Relaxed surfaces of CsSi2Sc12Te12 (P2/m)

Miller indices refer to the conventional cell with roughly a = 7.1 Å, b = 4.1 Å, c = 26.2 Å, beta = 90.0°. A slab's termination, or an adsorbate's site, needn't be the most stable one. Unless it was free, the lattice is the bulk crystal's, which may come from another functional.

A (001) slab (2 Cs, 24 Sc, 4 Si and 24 Te atoms), relaxed in r2SCAN+rVV10:
54
Lattice="7.0845 0 0 0 8.2163 0 0 0 42.5241" pbc="T T F"
Cs 0.031 0 8.469
Te 4.701 0 11.138
Te 4.732 4.108 11.095
Te 1.2 2.078 11.154
Te 1.2 6.138 11.154
Sc 0.006 0 12.742
Sc 3.573 2.082 12.717
Sc 7.056 4.108 12.723
Sc 3.573 6.134 12.717
Te 2.383 0 14.55
Te 5.915 2.054 14.566
Te 2.366 4.108 14.562
Te 5.915 6.163 14.566
Sc 0.018 0 16.293
Sc 3.546 2.052 16.302
Sc 0.008 4.108 16.305
Sc 3.546 6.165 16.302
Te 4.732 0 18.013
Te 1.185 2.053 18.017
Te 4.725 4.108 18.013
Te 1.185 6.163 18.017
Sc 2.365 0 19.902
Sc 5.905 2.055 19.902
Sc 2.362 4.108 19.903
Sc 5.905 6.162 19.902
Si 0.001 0 21.261
Si 3.542 2.054 21.262
Si 7.084 4.108 21.263
Si 3.542 6.162 21.262
Sc 4.722 0 22.622
Sc 1.18 2.054 22.622
Sc 4.719 4.108 22.623
Sc 1.18 6.163 22.622
Te 2.359 0 24.511
Te 5.899 2.055 24.507
Te 2.352 4.108 24.511
Te 5.899 6.161 24.507
Sc 7.076 0 26.219
Sc 3.539 2.056 26.222
Sc 7.067 4.108 26.231
Sc 3.539 6.16 26.222
Te 4.719 0 27.962
Te 1.17 2.054 27.958
Te 4.701 4.108 27.974
Te 1.17 6.162 27.958
Sc 0.028 0 29.801
Sc 3.512 2.026 29.807
Sc 7.078 4.108 29.782
Sc 3.512 6.19 29.807
Te 2.352 0 31.429
Te 5.885 2.03 31.371
Te 2.384 4.108 31.386
Te 5.885 6.186 31.371
Cs 7.053 4.108 34.055

A (001) slab with CsSc8Te12 beyond the crystal's formula (2 Cs, 20 Sc, 2 Si and 24 Te atoms), relaxed in r2SCAN+rVV10:
48
Lattice="4.1082 0 0 0 7.0845 0 0 0 62.1834" pbc="T T F"
Te 0 2.484 8.178
Te 2.054 6.027 8.17
Sc 0 0.114 9.7
Sc 2.054 3.666 9.703
Te 2.054 1.299 11.611
Te 0 4.841 11.625
Sc 0 0.142 13.452
Sc 2.054 3.641 13.466
Te 2.054 6.018 15.038
Te 0 2.498 15.075
Cs 0 0.066 18.013
Te 0 4.713 20.947
Te 2.054 1.195 20.988
Sc 2.054 3.572 22.546
Sc 0 7.067 22.564
Te 0 2.371 24.384
Te 2.054 5.911 24.398
Sc 0 0.011 26.129
Sc 2.054 3.541 26.132
Te 2.054 1.183 27.848
Te 0 4.727 27.842
Sc 0 2.364 29.732
Sc 2.054 5.904 29.731
Si 0 0 31.092
Si 2.054 3.542 31.092
Sc 2.054 1.18 32.452
Sc 0 4.721 32.452
Te 0 2.358 34.342
Te 2.054 5.902 34.336
Sc 2.054 3.543 36.051
Sc 0 7.074 36.054
Te 2.054 1.173 37.785
Te 0 4.713 37.799
Sc 0 0.018 39.619
Sc 2.054 3.512 39.637
Te 0 2.371 41.236
Te 2.054 5.89 41.195
Cs 0 7.018 44.17
Te 2.054 1.067 47.146
Te 0 4.586 47.108
Sc 2.054 3.444 48.717
Sc 0 6.942 48.732
Te 0 2.243 50.558
Te 2.054 5.785 50.572
Sc 2.054 3.419 52.48
Sc 0 6.971 52.483
Te 2.054 1.058 54.014
Te 0 4.6 54.005
